Relaxed structures from a DFT study of interstitial H near the interface of amorphous Al2O3 on amorphous InGaZn4O7

They can include metastable forms and reference structures, such as a clean host or a free molecule. Learned potentials proposed many of the starting structures, and made any amorphous part.

A periodic cell (Al52Ga11HIn11O155Zn44, charge +1), relaxed in r2SCAN:
274
Lattice="11 0 0 0 11 0 0 0 25.5228" pbc="T T T"
Al 3.617 1.349 0.047
O 8.645 7.734 0.047
Zn 3.564 4.394 0.069
Zn 0.561 1.366 0.226
O 5.534 3.932 0.174
Al 10.651 4.596 0.351
Zn 2.223 6.995 0.405
Zn 5.05 8.62 0.369
Ga 6.638 0.477 0.514
O 7.026 9.705 0.571
In 7.514 5.768 0.656
Zn 10.548 8.001 0.712
O 3.174 8.84 0.785
Zn 8.617 2.255 1.437
O 2.981 5.612 1.438
O 5.99 7.202 1.387
O 3.96 1.871 1.7
O 10.43 1.544 1.837
O 6.867 1.331 2.121
O 7.771 3.927 2.064
O 10.843 4.469 2.138
In 7.745 8.414 2.101
O 0.896 7.601 2.161
In 5.71 3.178 2.284
Zn 4.467 6.507 2.388
O 8.6 6.534 2.456
Zn 1.358 5.671 2.603
Zn 2.417 8.916 2.672
Zn 10.758 10.873 2.791
O 9.586 9.31 2.868
O 1.695 10.679 3.009
Ga 3.061 0.955 3.062
Zn 0.336 2.764 3.174
O 4.885 4.871 3.319
In 8.953 4.808 3.617
O 3.824 7.899 3.632
O 6.981 9.573 3.622
Zn 10.549 7.731 3.661
O 2.17 2.438 3.799
O 4.412 10.974 3.819
Zn 6.311 0.618 3.864
O 5.496 2.509 4.385
O 1.976 5.46 4.453
Zn 5.307 8.936 4.455
Ga 8.653 10.013 4.561
O 10.208 3.341 4.709
In 3.442 3.834 4.683
O 10.281 0.139 4.758
Zn 5.755 5.749 4.833
O 0.961 8.369 4.928
O 9.982 6.261 4.968
Zn 2.639 7.29 5.102
O 7.685 0.426 5.341
O 7.585 5.019 5.269
Zn 0.985 10.312 5.315
O 6.372 7.386 5.565
Zn 4.314 0.51 5.704
In 0.395 4.808 5.744
O 8.989 8.588 5.668
Zn 9.45 1.581 5.889
Ga 8.147 6.855 5.894
O 4.669 4.666 6.097
O 2.463 0.242 6.182
In 6.468 3.238 6.181
O 5.106 9.761 6.199
O 1.873 3.583 6.65
In 10.745 7.937 6.683
O 3.298 7.738 6.85
Zn 6.675 10.809 6.917
O 5.419 1.458 7.033
Zn 1.564 1.659 7.029
O 8.216 2.456 7.131
Zn 5.395 8.168 7.263
O 0.609 6.143 7.424
O 0.768 9.546 7.436
Zn 2.841 9.601 7.417
O 10.735 1.501 7.56
O 8.825 6.952 7.699
Zn 4.704 5.115 7.982
O 6.268 4.03 8.209
Zn 2.385 6.784 8.225
O 6.789 9.597 8.417
Zn 9.724 2.874 8.521
Ga 2.002 3.841 8.518
O 5.629 6.751 8.534
Zn 4.263 1.189 8.572
Zn 0.066 10.881 8.642
Zn 7.017 2.337 8.78
O 2.592 2.126 8.888
Zn 7.305 5.613 8.877
Zn 10.272 5.719 8.948
O 3.877 10.302 8.916
O 3.141 5.128 9.131
In 8.379 8.513 9.198
O 8.813 4.479 9.318
O 0.418 4.006 9.406
O 9.547 10.16 9.687
O 2.345 7.754 9.829
O 5.716 1.388 9.928
O 8.589 2.048 10.058
Zn 5.713 10.224 10.062
O 10.428 7.168 10.227
O 1.185 10.986 10.25
O 7.542 7.058 10.421
Zn 5.534 7.278 10.393
In 2.86 9.617 10.684
Ga 8.577 0.381 10.817
In 2.164 1.71 10.98
Ga 1.073 7.279 11.038
Ga 8.441 3.683 11.092
Zn 3.472 5.116 11.22
O 4.775 8.84 11.237
O 6.618 3.915 11.317
O 7.213 10.321 11.313
Ga 5.429 2.48 11.373
Zn 0.427 4.402 11.369
Zn 10.811 10.013 11.413
O 3.727 3.196 11.524
Zn 8.988 6.942 11.741
O 3.503 0.32 11.801
O 9.621 4.945 11.822
O 4.945 6.141 11.936
O 1.704 5.785 12.027
O 1.2 8.82 12.035
O 9.777 0.429 12.195
O 0.733 2.668 12.155
O 9.404 8.642 12.642
Zn 6.477 5.304 12.752
O 8.453 2.65 12.862
Zn 4.736 7.843 12.973
Zn 7.748 9.577 13.013
O 5.651 1.62 13.104
Ga 10.186 1.997 13.13
Al 4.135 0.535 13.403
O 8.005 6.226 13.598
Zn 0.015 8.58 13.68
Zn 9.671 5.279 13.781
O 3.01 7.532 13.865
Zn 4.3 3.277 14.01
Al 2.002 6.077 14.008
Ga 7.11 2.427 14.093
Zn 1.577 2.683 14.139
O 6.336 8.309 14.098
O 2.712 4.434 14.217
O 0.22 6.663 14.221
O 3.205 1.667 14.276
O 6.172 4.073 14.31
O 4.226 9.982 14.314
O 0.212 1.247 14.407
O 10.512 3.716 14.377
O 7.203 10.624 14.592
O 1.233 9.618 14.828
Al 2.857 8.922 14.925
Al 7.571 7.305 14.957
Al 5.78 9.749 15.238
Al 0.366 10.995 15.543
O 7.788 1.886 15.743
O 9.037 7.822 15.835
O 9.709 10.422 15.943
Al 8.122 0.179 15.956
Al 5.88 4.763 16.035
O 4.345 5.697 16.001
O 1.826 6.017 15.991
Al 0.181 6.703 16.049
O 4.57 3.248 16.132
Al 10.736 3.76 16.097
Al 2.958 4.43 16.131
O 1.477 3.256 16.249
O 6.847 6.352 16.235
O 5.306 0.155 16.538
O 10.081 5.41 16.563
O 3.183 8.422 16.577
O 6.341 8.89 16.692
O 7.368 4.135 16.963
Al 9.726 8.966 16.952
O 0.902 0.518 17.056
Al 4.812 1.781 17.076
O 0.323 8.188 17.065
O 9.838 2.839 17.231
Al 3.48 6.494 17.386
Al 1.595 1.993 17.517
Al 7.942 2.522 17.51
Al 8.489 5.396 17.478
O 7.719 0.014 17.708
Al 6.39 7.459 17.792
Al 1.919 8.663 17.809
O 3.268 1.542 17.935
O 3.053 4.721 17.925
Al 6.056 10.243 17.959
O 6.139 2.319 18.187
O 4.992 6.561 18.431
O 7.747 6.602 18.568
O 2.402 7.206 18.619
O 9.47 9.434 18.657
O 2.2 10.037 18.84
O 1.068 2.928 18.923
O 9.14 4.573 19.047
O 8.761 1.899 19.097
Al 10.169 3.079 19.084
O 5.962 8.824 19.076
Al 8.915 0.138 19.217
Al 3.307 0.349 19.246
O 5.065 0.126 19.319
Al 2.47 4.17 19.466
Al 5.712 3.087 19.695
O 6.419 4.682 20.039
Al 10.001 8.499 20.037
O 3.913 3.104 20.112
O 1.112 5.297 20.058
Al 8.153 5.601 20.104
Al 5.157 5.926 20.069
O 0.717 8.412 20.164
O 10.658 0.243 20.278
Al 2.005 6.959 20.326
O 9.339 6.976 20.427
Al 1.17 10.143 20.416
O 7.742 10.782 20.546
Al 5.005 8.643 20.559
O 3.535 5.591 20.65
Al 6.086 0.329 20.839
O 2.433 0.409 20.802
O 10.494 3.054 20.944
O 3.276 8.337 20.985
O 5.894 2.055 21.129
O 5.817 7.154 21.188
Al 0.534 4.39 21.423
Al 10.721 1.449 21.657
O 9.511 9.137 21.659
O 5.275 9.98 21.659
Al 4.268 2.615 21.84
O 8.319 5.566 21.995
O 2.137 3.784 22.059
O 1.752 6.663 22.15
Al 8.906 7.322 22.092
Al 8.384 10.481 22.21
O 0.924 10.056 22.395
O 9.217 1.121 22.516
Al 3.261 5.326 22.504
Al 2.333 0.32 22.592
O 3.948 1.146 22.783
O 4.689 4.077 22.811
Al 2.925 8.077 22.75
O 1.048 1.615 22.932
O 6.822 0.312 22.995
O 10.743 4.871 22.957
O 7.578 7.974 22.98
Al 5.922 7.226 23.074
O 4.16 6.831 23.167
Al 8.915 4.589 23.312
O 7.529 3.375 23.38
O 10.253 7.464 23.415
Al 10.59 9.399 23.428
Al 5.051 10.565 23.384
Al 7.882 1.654 23.55
O 3.232 9.84 23.496
Al 0.855 6.303 23.712
Al 1.641 3.249 23.777
O 8.938 9.962 23.888
Al 6.021 4.223 23.986
O 2.261 5.092 24.103
O 5.722 8.868 24.1
O 6.522 5.888 24.174
H 9.702 7.344 24.25
O 1.877 7.867 24.232
Al 7.664 8.904 24.546
O 3.024 2.747 24.768
Al 2.099 9.58 25.02
O 5.039 0.396 25.093
O 0.381 3.183 25.099
O 9.052 4.751 25.095
O 0.268 9.543 25.128
O 8.001 1.466 25.275
O 2.161 0.335 25.487
O 0.302 6.183 25.455

A periodic cell (Al52Ga11HIn11O155Zn44, charge -1), relaxed in r2SCAN:
274
Lattice="11 0 0 0 11 0 0 0 25.5228" pbc="T T T"
Zn 3.583 4.413 0.034
Zn 0.555 1.366 0.145
O 5.593 3.974 0.132
Al 10.618 4.644 0.346
Zn 5.05 8.56 0.294
Zn 2.192 6.982 0.415
Ga 6.647 0.388 0.505
O 7.099 9.623 0.532
In 7.245 5.5 0.718
Zn 10.643 8.136 0.762
O 3.212 8.881 0.751
O 5.932 7.175 1.339
O 3.009 5.585 1.41
Zn 8.618 2.128 1.466
O 3.972 1.833 1.65
O 10.443 1.461 1.768
O 6.849 1.213 2.121
O 7.737 3.762 2.076
O 10.833 4.449 2.124
In 7.746 8.301 2.096
O 1.088 7.534 2.175
In 5.683 3.069 2.331
O 8.382 6.353 2.343
Zn 4.454 6.467 2.412
O 9.779 9.014 2.429
Zn 1.404 5.584 2.61
Zn 2.535 8.898 2.648
Zn 10.684 10.733 2.623
Ga 3.066 0.927 3.021
O 1.685 10.632 2.981
Zn 0.321 2.696 3.131
O 4.898 4.813 3.304
In 8.941 4.733 3.578
Zn 10.685 7.692 3.634
O 7.127 9.559 3.616
O 3.894 7.88 3.656
O 2.165 2.391 3.76
O 4.407 10.922 3.783
Zn 6.305 0.585 3.898
O 5.483 2.443 4.406
O 1.989 5.441 4.474
Zn 5.4 8.887 4.455
O 10.223 0.031 4.596
O 10.187 3.249 4.678
In 3.422 3.791 4.724
Ga 8.61 10.03 4.714
Zn 5.785 5.711 4.804
O 9.964 6.249 4.854
O 1 8.386 4.949
Zn 1.074 10.355 5.011
Zn 2.671 7.259 5.106
O 7.603 4.963 5.262
O 7.666 0.459 5.408
O 6.42 7.362 5.521
Zn 4.285 0.462 5.688
In 0.367 4.773 5.736
O 9.029 8.565 5.698
Zn 9.453 1.627 5.835
Ga 8.196 6.798 5.853
O 2.417 0.168 6.145
O 4.697 4.662 6.089
In 6.465 3.222 6.193
O 5.185 9.762 6.167
O 1.908 3.537 6.623
In 10.807 7.979 6.692
O 3.327 7.739 6.856
O 5.368 1.458 7.024
Zn 1.556 1.624 6.991
Zn 6.649 10.862 6.994
O 8.209 2.44 7.157
Zn 5.387 8.157 7.232
O 0.625 6.148 7.406
Zn 2.788 9.585 7.432
O 10.719 1.457 7.509
O 8.793 6.881 7.685
O 0.816 9.428 7.682
Zn 4.708 5.123 7.968
O 6.267 4.032 8.227
Zn 2.383 6.793 8.23
Zn 9.733 2.874 8.488
Ga 2.008 3.826 8.486
O 5.635 6.761 8.521
O 6.795 9.623 8.459
Zn 4.248 1.189 8.572
Zn 0.051 10.887 8.652
Zn 7.031 2.351 8.799
Zn 7.327 5.629 8.824
O 2.58 2.112 8.902
Zn 10.284 5.711 8.898
O 3.88 10.296 8.903
O 3.145 5.107 9.128
In 8.408 8.498 9.122
O 8.819 4.484 9.323
O 0.425 3.985 9.39
O 9.527 10.161 9.721
O 5.707 1.405 9.924
O 2.443 7.694 9.887
O 8.615 2.056 10.069
Zn 5.728 10.238 10.083
O 10.458 7.144 10.214
O 1.181 -0.001 10.271
O 7.552 7.093 10.409
Zn 5.545 7.301 10.373
In 2.862 9.623 10.664
Ga 8.574 0.394 10.836
In 2.165 1.724 10.982
Ga 1.096 7.27 11.027
Ga 8.455 3.702 11.075
Zn 3.48 5.138 11.179
O 4.787 8.859 11.241
O 6.632 3.915 11.33
Zn 0.43 4.412 11.337
Ga 5.437 2.489 11.37
Zn 10.807 10.01 11.395
O 7.167 10.432 11.392
O 3.744 3.218 11.577
Zn 9.006 6.957 11.701
O 3.503 0.329 11.803
O 9.631 4.96 11.822
O 4.952 6.156 11.924
O 1.71 5.783 12.045
O 1.198 8.816 12.022
O 9.785 0.424 12.216
O 0.735 2.686 12.162
O 9.402 8.641 12.644
Zn 6.489 5.325 12.732
O 8.466 2.668 12.87
Zn 4.737 7.854 12.955
Zn 7.756 9.588 13.01
O 5.647 1.64 13.117
Ga 10.19 2.005 13.119
Al 4.132 0.555 13.403
O 8.005 6.239 13.598
Zn 0.023 8.595 13.663
Zn 9.677 5.306 13.768
Zn 4.291 3.302 13.946
O 3.016 7.549 13.865
Al 2.006 6.091 13.987
Ga 7.111 2.452 14.084
Zn 1.576 2.712 14.127
O 6.332 8.326 14.093
O 2.715 4.453 14.221
O 0.232 6.687 14.228
O 3.199 1.685 14.277
O 6.172 4.095 14.297
O 4.226 10.003 14.317
O 0.204 1.287 14.425
O 10.531 3.758 14.377
O 7.21 10.638 14.592
O 1.239 9.645 14.81
Al 7.57 7.323 14.944
Al 2.859 8.942 14.918
Al 5.784 9.768 15.227
Al 0.371 0.017 15.534
O 7.79 1.908 15.738
O 9.024 7.849 15.829
Al 8.128 0.204 15.946
O 9.715 10.446 15.929
Al 5.883 4.783 16.014
O 4.35 5.717 15.986
O 1.843 6.039 15.997
Al 0.203 6.721 16.05
O 4.576 3.267 16.116
Al 10.748 3.791 16.093
Al 2.977 4.438 16.118
O 1.485 3.276 16.244
O 6.843 6.376 16.225
O 5.311 0.18 16.528
O 10.094 5.441 16.572
O 3.174 8.448 16.573
O 6.334 8.913 16.683
O 7.375 4.16 16.944
Al 9.728 8.988 16.933
O 0.326 8.215 17.05
O 0.906 0.533 17.051
Al 4.816 1.804 17.061
O 9.844 2.866 17.218
Al 3.468 6.513 17.36
Al 1.599 2.011 17.506
Al 7.946 2.55 17.498
Al 8.493 5.418 17.476
O 7.724 0.034 17.693
Al 6.388 7.482 17.776
Al 1.917 8.687 17.815
O 3.27 1.557 17.916
O 3.063 4.736 17.912
Al 6.06 10.271 17.949
O 6.141 2.347 18.174
O 4.984 6.59 18.407
O 7.742 6.623 18.559
O 2.394 7.217 18.602
O 9.476 9.457 18.632
O 2.214 10.062 18.839
O 1.072 2.952 18.905
O 9.132 4.59 19.035
O 8.765 1.923 19.075
Al 10.174 3.101 19.073
O 5.966 8.848 19.058
Al 8.927 0.162 19.201
Al 3.314 0.38 19.243
O 5.072 0.158 19.305
Al 2.474 4.199 19.456
Al 5.701 3.102 19.687
O 6.412 4.696 20.019
O 1.105 5.314 20.047
Al 5.153 5.939 20.036
Al 9.998 8.508 20.008
O 3.898 3.104 20.082
Al 8.164 5.631 20.105
O 0.721 8.436 20.127
O 10.667 0.284 20.25
Al 2.002 6.978 20.313
O 9.363 6.98 20.405
Al 1.167 10.168 20.417
Al 5.007 8.657 20.533
O 7.742 10.829 20.513
O 3.536 5.589 20.614
O 2.435 0.447 20.796
Al 6.093 0.356 20.84
O 10.504 3.07 20.921
O 3.284 8.345 20.958
O 5.868 2.079 21.124
O 5.82 7.166 21.143
Al 0.535 4.406 21.418
Al 10.727 1.471 21.649
O 9.494 9.188 21.576
O 5.27 9.998 21.625
Al 4.217 2.63 21.819
O 2.147 3.791 22.041
O 8.349 5.562 21.97
O 1.798 6.659 22.13
Al 9.024 7.321 22.114
Al 8.416 10.506 22.166
O 0.928 10.081 22.36
O 9.218 1.152 22.495
Al 3.241 5.354 22.491
Al 2.321 0.337 22.594
Al 2.947 8.077 22.733
O 3.939 1.163 22.784
O 4.674 4.087 22.773
O 6.826 0.322 22.944
O 1.041 1.646 22.931
O 7.613 7.95 22.921
O 10.748 4.85 22.957
Al 5.955 7.219 23.017
O 4.188 6.838 23.133
O 10.404 7.509 23.236
Al 8.918 4.614 23.312
O 7.546 3.374 23.367
Al 10.612 9.311 23.391
Al 5.055 10.563 23.351
Al 7.883 1.649 23.543
O 3.251 9.841 23.453
Al 0.788 6.398 23.684
Al 1.623 3.31 23.781
O 8.959 9.963 23.835
Al 6.026 4.227 23.902
O 5.751 8.874 24.04
O 2.239 5.122 24.088
O 6.526 5.883 24.11
O 1.925 7.876 24.227
Al 7.675 8.907 24.451
O 3.032 2.777 24.745
H 9.021 6.951 25.022
Al 2.129 9.585 24.987
O 5.059 0.376 25.057
O 0.357 3.221 25.093
O 9.008 4.853 25.09
O 0.305 9.578 25.084
O 7.972 1.43 25.262
O 2.179 0.355 25.395
Al 3.635 1.352 25.506
O 0.265 6.239 25.456
O 8.651 7.723 25.48

A periodic cell (Al52Ga11HIn11O155Zn44, charge +1), relaxed in r2SCAN:
274
Lattice="11 0 0 0 11 0 0 0 25.5228" pbc="T T T"
Al 3.632 1.336 0.049
O 8.734 7.79 0.047
Zn 3.599 4.352 0.123
Zn 0.554 1.35 0.189
O 5.606 3.962 0.203
Zn 2.39 6.843 0.185
Zn 5.043 8.572 0.303
Al 10.624 4.64 0.362
Ga 6.662 0.407 0.517
Zn 10.739 8.039 0.631
O 7.106 9.642 0.566
In 7.233 5.493 0.765
O 3.186 8.794 0.759
O 5.917 7.17 1.358
Zn 8.632 2.138 1.502
O 2.988 5.594 1.452
O 3.971 1.851 1.711
O 10.457 1.498 1.845
O 6.862 1.223 2.147
O 7.748 3.77 2.141
O 10.813 4.484 2.148
In 7.697 8.32 2.128
O 0.868 7.618 2.214
In 5.692 3.052 2.381
O 8.378 6.386 2.379
Zn 4.44 6.486 2.439
Zn 1.337 5.712 2.569
Zn 2.429 8.876 2.624
Zn 10.754 10.82 2.797
O 9.54 9.262 2.893
O 1.692 10.633 3.016
Ga 3.045 0.92 3.066
Zn 0.336 2.762 3.16
O 4.905 4.824 3.323
In 8.94 4.772 3.617
O 6.957 9.496 3.646
Zn 10.585 7.763 3.716
O 3.804 7.876 3.655
O 2.168 2.421 3.783
O 4.396 10.931 3.813
Zn 6.305 0.508 3.876
O 5.445 2.433 4.447
O 1.958 5.457 4.433
Zn 5.272 8.903 4.488
Ga 8.649 9.973 4.568
O 10.214 3.325 4.71
In 3.405 3.829 4.706
O 10.281 0.109 4.76
Zn 5.764 5.72 4.846
O 9.941 6.254 4.913
O 0.958 8.363 4.998
Zn 2.621 7.275 5.124
O 7.678 0.383 5.341
O 7.585 4.981 5.288
Zn 1.004 10.314 5.322
O 6.38 7.357 5.586
Zn 4.338 0.542 5.692
In 0.376 4.822 5.73
O 8.992 8.577 5.707
Zn 9.456 1.557 5.889
Ga 8.16 6.833 5.908
O 4.661 4.649 6.101
O 2.484 0.26 6.17
In 6.465 3.219 6.199
O 5.081 9.757 6.217
O 1.866 3.591 6.636
In 10.742 7.974 6.752
O 3.314 7.726 6.858
Zn 6.672 10.788 6.931
Zn 1.567 1.66 7.024
O 5.439 1.439 7.067
O 8.216 2.428 7.13
Zn 5.414 8.156 7.279
O 0.601 6.147 7.41
Zn 2.889 9.608 7.398
O 0.804 9.572 7.46
O 10.74 1.504 7.556
O 8.837 6.94 7.715
Zn 4.701 5.103 7.987
O 6.262 4.013 8.218
Zn 2.386 6.785 8.228
O 6.782 9.565 8.419
Zn 9.718 2.87 8.517
Ga 1.994 3.844 8.509
Zn 4.259 1.192 8.59
O 5.627 6.733 8.55
Zn 0.08 10.899 8.656
Zn 7.014 2.318 8.785
O 2.586 2.128 8.88
Zn 7.292 5.599 8.901
Zn 10.262 5.716 8.946
O 3.881 10.305 8.93
O 3.133 5.127 9.129
In 8.379 8.508 9.229
O 8.806 4.471 9.319
O 0.411 4.011 9.396
O 9.553 10.164 9.681
O 2.339 7.758 9.829
O 5.716 1.382 9.945
O 8.587 2.046 10.06
Zn 5.706 10.22 10.068
O 10.42 7.175 10.219
O 1.185 10.998 10.268
O 7.536 7.048 10.437
Zn 5.527 7.276 10.404
In 2.856 9.619 10.69
Ga 8.578 0.378 10.814
In 2.17 1.718 10.985
Ga 1.065 7.284 11.035
Ga 8.441 3.682 11.095
Zn 3.466 5.121 11.227
O 4.77 8.839 11.245
O 6.617 3.923 11.318
O 7.227 10.293 11.295
Ga 5.429 2.488 11.379
Zn 0.425 4.407 11.361
Zn 10.809 10.022 11.423
O 3.725 3.201 11.509
O 3.506 0.323 11.807
O 9.621 4.95 11.819
Zn 8.987 6.944 11.753
O 4.94 6.143 11.947
O 1.699 5.792 12.023
O 1.198 8.823 12.034
O 0.731 2.677 12.149
O 9.767 0.433 12.201
O 9.409 8.649 12.638
Zn 6.479 5.312 12.756
O 8.456 2.66 12.862
Zn 4.74 7.848 12.984
Zn 7.753 9.585 13.016
O 5.654 1.63 13.109
Ga 10.188 2.005 13.129
Al 4.136 0.544 13.409
O 8.009 6.234 13.6
Zn 0.018 8.589 13.683
Zn 9.674 5.282 13.781
O 3.01 7.543 13.867
Zn 4.309 3.285 14.031
Al 2 6.088 14.009
Ga 7.114 2.439 14.096
Zn 1.58 2.698 14.137
O 6.346 8.323 14.099
O 2.72 4.447 14.21
O 0.216 6.672 14.213
O 3.208 1.681 14.276
O 6.18 4.086 14.315
O 4.231 9.991 14.322
O 0.223 1.251 14.396
O 10.516 3.722 14.378
O 7.211 10.643 14.587
O 1.239 9.625 14.827
Al 2.861 8.929 14.933
Al 7.581 7.316 14.96
Al 5.79 9.767 15.239
Al 0.371 0.005 15.538
O 7.796 1.905 15.744
O 9.055 7.831 15.828
O 9.713 10.434 15.935
Al 8.13 0.199 15.954
Al 5.888 4.783 16.04
O 4.348 5.716 15.998
O 1.819 6.027 15.978
Al 0.174 6.721 16.043
O 4.578 3.265 16.136
Al 10.743 3.776 16.098
Al 2.959 4.454 16.127
O 1.484 3.27 16.242
O 6.846 6.374 16.235
O 5.32 0.175 16.535
O 10.086 5.423 16.565
O 3.185 8.431 16.586
O 6.362 8.912 16.693
O 0.906 0.531 17.05
O 7.376 4.153 16.97
Al 9.733 8.982 16.951
Al 4.821 1.798 17.081
O 0.328 8.201 17.065
O 9.845 2.856 17.232
Al 3.496 6.516 17.389
Al 1.601 2.006 17.507
Al 7.948 2.536 17.517
Al 8.507 5.399 17.5
O 7.731 0.045 17.705
Al 6.409 7.478 17.794
Al 1.918 8.674 17.822
O 3.271 1.555 17.927
O 3.06 4.745 17.917
Al 6.071 10.265 17.957
O 6.141 2.341 18.198
O 5.006 6.584 18.433
O 7.763 6.618 18.571
O 2.408 7.214 18.622
O 9.476 9.454 18.652
O 2.203 10.054 18.846
O 1.079 2.947 18.909
O 8.772 1.923 19.099
Al 10.183 3.094 19.09
O 9.152 4.588 19.059
O 5.981 8.846 19.076
Al 8.932 0.162 19.219
Al 3.308 0.368 19.243
O 5.067 0.145 19.306
Al 2.472 4.184 19.449
Al 5.706 3.114 19.704
Al 9.997 8.506 20.033
O 3.9 3.121 20.106
O 6.427 4.702 20.05
O 1.128 5.298 20.072
Al 8.176 5.626 20.126
Al 5.172 5.951 20.073
O 0.721 8.424 20.157
O 10.668 0.275 20.275
Al 2.015 6.968 20.328
O 9.357 6.981 20.441
Al 1.17 10.16 20.424
O 7.742 10.841 20.537
Al 5.024 8.669 20.558
O 3.558 5.605 20.656
O 2.441 0.443 20.803
Al 6.086 0.364 20.821
O 10.528 3.062 20.942
O 3.294 8.357 20.976
O 5.869 2.08 21.139
O 5.832 7.181 21.192
Al 0.555 4.394 21.442
O 9.482 9.188 21.609
O 5.285 10.017 21.649
Al 10.739 1.464 21.671
Al 4.228 2.637 21.839
O 8.346 5.56 22.004
O 2.159 3.796 22.102
O 1.807 6.647 22.148
Al 9.015 7.32 22.145
Al 8.414 10.528 22.187
O 0.94 10.077 22.373
O 9.227 1.165 22.521
Al 3.26 5.36 22.519
Al 2.335 0.335 22.594
Al 2.944 8.1 22.734
O 3.944 1.173 22.809
O 4.684 4.086 22.819
O 6.838 0.334 23.01
O 1.055 1.634 22.969
O 10.758 4.849 22.987
O 7.63 7.918 23.014
Al 5.955 7.23 23.066
O 4.182 6.865 23.187
Al 8.922 4.624 23.344
O 10.397 7.513 23.268
O 7.557 3.384 23.429
Al 10.609 9.323 23.385
Al 5.067 10.592 23.373
O 3.254 9.86 23.492
Al 7.904 1.657 23.58
Al 0.767 6.391 23.66
Al 1.634 3.292 23.817
Al 6.03 4.225 23.948
O 8.966 9.981 23.857
O 2.284 5.139 24.145
O 5.762 8.897 24.072
O 6.503 5.885 24.186
O 1.89 7.905 24.205
Al 7.696 8.932 24.491
O 3.025 2.756 24.805
Al 2.123 9.586 25.014
O 5.06 0.384 25.106
O 0.356 3.207 25.13
O 9.011 4.899 25.129
H 8.975 6.952 25.137
O 0.297 9.598 25.102
O 8.006 1.444 25.306
O 2.184 0.331 25.517
O 0.327 6.206 25.46
